Relaxed crystal structures

ScN (Fm-3m), relaxed in PBE:
{"group": "Fm-3m", "cell": {"a": 4.511}, "sites": [["Sc", "4a", 0, 0, 0], ["N", "4b", 0.5, 0.5, 0.5]]}

ScTi2B2N2 (R-3m), relaxed in PBE:
{"group": "R-3m", "cell": {"a": 3.044, "c": 25.178}, "sites": [["Sc", "3a", 0, 0, 0], ["Ti", "6c", 0, 0, 0.4353], ["N", "6c", 0, 0, 0.2806], ["B", "6c", 0, 0, 0.1646]]}

Ti3Al2B4N3 (P-3m1), relaxed in PBE:
{"group": "P-3m1", "cell": {"a": 2.965, "c": 13.785}, "sites": [["Ti", "1a", 0, 0, 0], ["Ti", "2c", 0, 0, 0.2361], ["B", "2d", "1/3", "2/3", 0.1164], ["B", "2d", "2/3", "1/3", 0.1205], ["N", "2d", "1/3", "2/3", 0.3327], ["Al", "2d", "2/3", "1/3", 0.4147], ["N", "1b", 0, 0, 0.5]]}

Sc5B4N3 (P-3m1), relaxed in PBE:
{"group": "P-3m1", "cell": {"a": 3.162, "c": 14.908}, "sites": [["Sc", "1a", 0, 0, 0], ["Sc", "2c", 0, 0, 0.2405], ["B", "2d", "1/3", "2/3", 0.116], ["B", "2d", "2/3", "1/3", 0.1177], ["N", "2d", "1/3", "2/3", 0.3234], ["Sc", "2d", "2/3", "1/3", 0.4136], ["N", "1b", 0, 0, 0.5]]}

MgTi2B2N2 (R-3m), relaxed in PBE:
{"group": "R-3m", "cell": {"a": 3.015, "c": 25.067}, "sites": [["Mg", "3a", 0, 0, 0], ["Ti", "6c", 0, 0, 0.4325], ["N", "6c", 0, 0, 0.2794], ["B", "6c", 0, 0, 0.1643]]}

Sc2Ti3B4N3 (P-3m1), relaxed in PBE:
{"group": "P-3m1", "cell": {"a": 3.064, "c": 14.224}, "sites": [["Ti", "1a", 0, 0, 0], ["Ti", "2c", 0, 0, 0.2278], ["B", "2d", "1/3", "2/3", 0.1108], ["B", "2d", "2/3", "1/3", 0.1153], ["N", "2d", "1/3", "2/3", 0.3139], ["Sc", "2d", "2/3", "1/3", 0.4072], ["N", "1b", 0, 0, 0.5]]}

LiB4N4 (P-6m2), relaxed in PBE:
{"group": "P-6m2", "cell": {"a": 5.082, "c": 3.558}, "sites": [["Li", "1b", 0, 0, 0.5], ["B", "3j", 0.1696, 0.8304, 0], ["B", "1e", "2/3", "1/3", 0], ["N", "3j", 0.8338, 0.1662, 0], ["N", "1c", "1/3", "2/3", 0]]}

ScTiN2 (I41/amd), relaxed in PBE:
{"group": "I4_1/amd", "origin": 1, "cell": {"a": 4.367, "c": 8.737}, "sites": [["Sc", "4a", 0, 0, 0], ["Ti", "4b", 0, 0, 0.5], ["N", "8e", 0, 0, 0.2545]]}
